Relaxed crystal structures

Zn15SnGe16As8P24 (P1), relaxed in r2SCANh:
{"group": "P1", "cell": {"a": 12.093, "b": 12.433, "c": 11.105, "alpha": 117.4, "beta": 63.22, "gamma": 102.24}, "sites": [["Sn", "1a", 0.1651, 1.0213, 0.5826], ["Zn", "1a", 0.3729, 0.7464, 0.8091], ["Zn", "1a", 0.6247, 0.2465, 0.6882], ["Zn", "1a", 0.8659, 0.9944, 0.9413], ["Zn", "1a", 0.1277, 0.4933, 0.8202], ["Zn", "1a", 0.3704, 0.2488, 0.0568], ["Zn", "1a", 0.6275, 0.7497, 0.9431], ["Zn", "1a", 0.8723, 0.5007, 0.1859], ["Zn", "1a", 0.1284, 0.9993, 0.0646], ["Zn", "1a", 0.376, 0.7436, 0.3016], ["Zn", "1a", 0.6314, 0.2498, 0.1872], ["Zn", "1a", 0.8777, 1.0023, 0.4356], ["Zn", "1a", 0.1286, 0.5066, 0.3154], ["Zn", "1a", 0.3738, 0.2511, 0.5554], ["Zn", "1a", 0.6333, 0.7497, 0.4396], ["Zn", "1a", 0.8678, 0.498, 0.6871], ["Ge", "1a", 0.1264, 0.7276, 0.6869], ["Ge", "1a", 0.3742, 0.9842, 0.6866], ["Ge", "1a", 0.6298, 0.9925, 0.8031], ["Ge", "1a", 0.8695, 0.2453, 0.8121], ["Ge", "1a", 0.1239, 0.2422, 0.9355], ["Ge", "1a", 0.3735, 0.49, 0.9343], ["Ge", "1a", 0.626, 0.493, 0.0571], ["Ge", "1a", 0.8736, 0.7426, 0.0647], ["Ge", "1a", 0.1301, 0.7476, 0.1825], ["Ge", "1a", 0.3782, 0.9955, 0.1778], ["Ge", "1a", 0.6262, 0.993, 0.31], ["Ge", "1a", 0.8715, 0.2438, 0.3128], ["Ge", "1a", 0.1264, 0.2539, 0.4217], ["Ge", "1a", 0.3751, 0.4939, 0.4369], ["Ge", "1a", 0.6291, 0.4952, 0.5557], ["Ge", "1a", 0.8795, 0.7468, 0.5657], ["As", "1a", -0.0002, 0.8663, 0.9352], ["As", "1a", 0.5034, 0.1218, 0.0543], ["As", "1a", -0.0017, 0.372, 0.1891], ["As", "1a", 0.5026, 0.6214, 0.3106], ["As", "1a", 0.0101, 0.8783, 0.4425], ["As", "1a", 0.4926, 0.1156, 0.5614], ["As", "1a", 0, 0.3705, 0.6842], ["As", "1a", 0.5001, 0.6185, 0.8108], ["P", "1a", -0.0016, 0.6199, 0.5636], ["P", "1a", 0.2599, 0.8371, 0.5621], ["P", "1a", 0.2475, 0.1158, 0.9286], ["P", "1a", 0.5027, 0.8689, 0.6864], ["P", "1a", 0.749, 0.1191, 0.6858], ["P", "1a", 0.7498, 0.372, 0.0559], ["P", "1a", -0.019, 0.13, 0.8338], ["P", "1a", 0.2488, 0.3632, 0.8121], ["P", "1a", 0.2501, 0.6201, 0.1774], ["P", "1a", 0.4995, 0.3721, 0.9354], ["P", "1a", 0.7484, 0.6203, 0.9414], ["P", "1a", 0.7524, 0.8712, 0.3086], ["P", "1a", 0.0005, 0.6252, 0.0657], ["P", "1a", 0.2509, 0.8705, 0.0605], ["P", "1a", 0.2584, 0.1379, 0.4082], ["P", "1a", 0.4974, 0.8755, 0.1892], ["P", "1a", 0.7467, 0.1187, 0.1915], ["P", "1a", 0.7463, 0.3682, 0.557], ["P", "1a", -0.0012, 0.1251, 0.3094], ["P", "1a", 0.2516, 0.3792, 0.308], ["P", "1a", 0.2505, 0.6085, 0.6865], ["P", "1a", 0.5033, 0.3743, 0.4335], ["P", "1a", 0.7549, 0.6225, 0.44], ["P", "1a", 0.7485, 0.8689, 0.8075]]}

Zn15SnGe16As8P24 (P1), no spin, relaxed in r2SCANh:
{"group": "P1", "cell": {"a": 12.093, "b": 12.433, "c": 11.105, "alpha": 117.4, "beta": 63.22, "gamma": 102.25}, "sites": [["Sn", "1a", 0.1655, 1.0216, 0.5822], ["Zn", "1a", 0.3732, 0.7469, 0.8089], ["Zn", "1a", 0.6251, 0.247, 0.688], ["Zn", "1a", 0.8663, 0.995, 0.941], ["Zn", "1a", 0.128, 0.4938, 0.82], ["Zn", "1a", 0.3708, 0.2493, 0.0566], ["Zn", "1a", 0.6278, 0.7502, 0.9428], ["Zn", "1a", 0.8726, 0.5012, 0.1857], ["Zn", "1a", 0.1288, 0.9998, 0.0644], ["Zn", "1a", 0.3764, 0.744, 0.3013], ["Zn", "1a", 0.6318, 0.2503, 0.187], ["Zn", "1a", 0.878, 1.0028, 0.4355], ["Zn", "1a", 0.1289, 0.5071, 0.3152], ["Zn", "1a", 0.374, 0.2517, 0.5553], ["Zn", "1a", 0.6336, 0.7502, 0.4394], ["Zn", "1a", 0.8681, 0.4985, 0.6869], ["Ge", "1a", 0.1267, 0.7282, 0.6867], ["Ge", "1a", 0.3745, 0.9847, 0.6864], ["Ge", "1a", 0.6301, 0.9929, 0.803], ["Ge", "1a", 0.8698, 0.2458, 0.8118], ["Ge", "1a", 0.1242, 0.2427, 0.9354], ["Ge", "1a", 0.3738, 0.4904, 0.9341], ["Ge", "1a", 0.6264, 0.4935, 0.0569], ["Ge", "1a", 0.8739, 0.7431, 0.0645], ["Ge", "1a", 0.1305, 0.7481, 0.1823], ["Ge", "1a", 0.3785, 0.996, 0.1776], ["Ge", "1a", 0.6265, 0.9935, 0.3097], ["Ge", "1a", 0.8718, 0.2443, 0.3126], ["Ge", "1a", 0.1267, 0.2544, 0.4215], ["Ge", "1a", 0.3754, 0.4944, 0.4367], ["Ge", "1a", 0.6294, 0.4957, 0.5556], ["Ge", "1a", 0.8798, 0.7473, 0.5656], ["As", "1a", 0.0001, 0.8669, 0.935], ["As", "1a", 0.5037, 0.1223, 0.0542], ["As", "1a", -0.0014, 0.3725, 0.1889], ["As", "1a", 0.503, 0.6219, 0.3103], ["As", "1a", 0.0103, 0.8788, 0.4423], ["As", "1a", 0.4929, 0.1161, 0.5612], ["As", "1a", 0.0004, 0.371, 0.684], ["As", "1a", 0.5004, 0.619, 0.8106], ["P", "1a", -0.0012, 0.6204, 0.5634], ["P", "1a", 0.2603, 0.8375, 0.5619], ["P", "1a", 0.2479, 0.1163, 0.9285], ["P", "1a", 0.503, 0.8694, 0.6862], ["P", "1a", 0.7493, 0.1195, 0.6857], ["P", "1a", 0.7502, 0.3725, 0.0556], ["P", "1a", -0.0185, 0.1305, 0.8335], ["P", "1a", 0.2491, 0.3637, 0.8119], ["P", "1a", 0.2505, 0.6206, 0.1772], ["P", "1a", 0.4999, 0.3726, 0.9352], ["P", "1a", 0.7487, 0.6208, 0.9412], ["P", "1a", 0.7527, 0.8717, 0.3084], ["P", "1a", 0.0009, 0.6257, 0.0655], ["P", "1a", 0.2513, 0.871, 0.0603], ["P", "1a", 0.2586, 0.1384, 0.4081], ["P", "1a", 0.4977, 0.876, 0.189], ["P", "1a", 0.747, 0.1192, 0.1913], ["P", "1a", 0.7467, 0.3687, 0.5569], ["P", "1a", -0.0009, 0.1256, 0.3092], ["P", "1a", 0.2519, 0.3797, 0.3078], ["P", "1a", 0.2508, 0.609, 0.6863], ["P", "1a", 0.5036, 0.3748, 0.4333], ["P", "1a", 0.7552, 0.623, 0.4399], ["P", "1a", 0.7488, 0.8694, 0.8074]]}
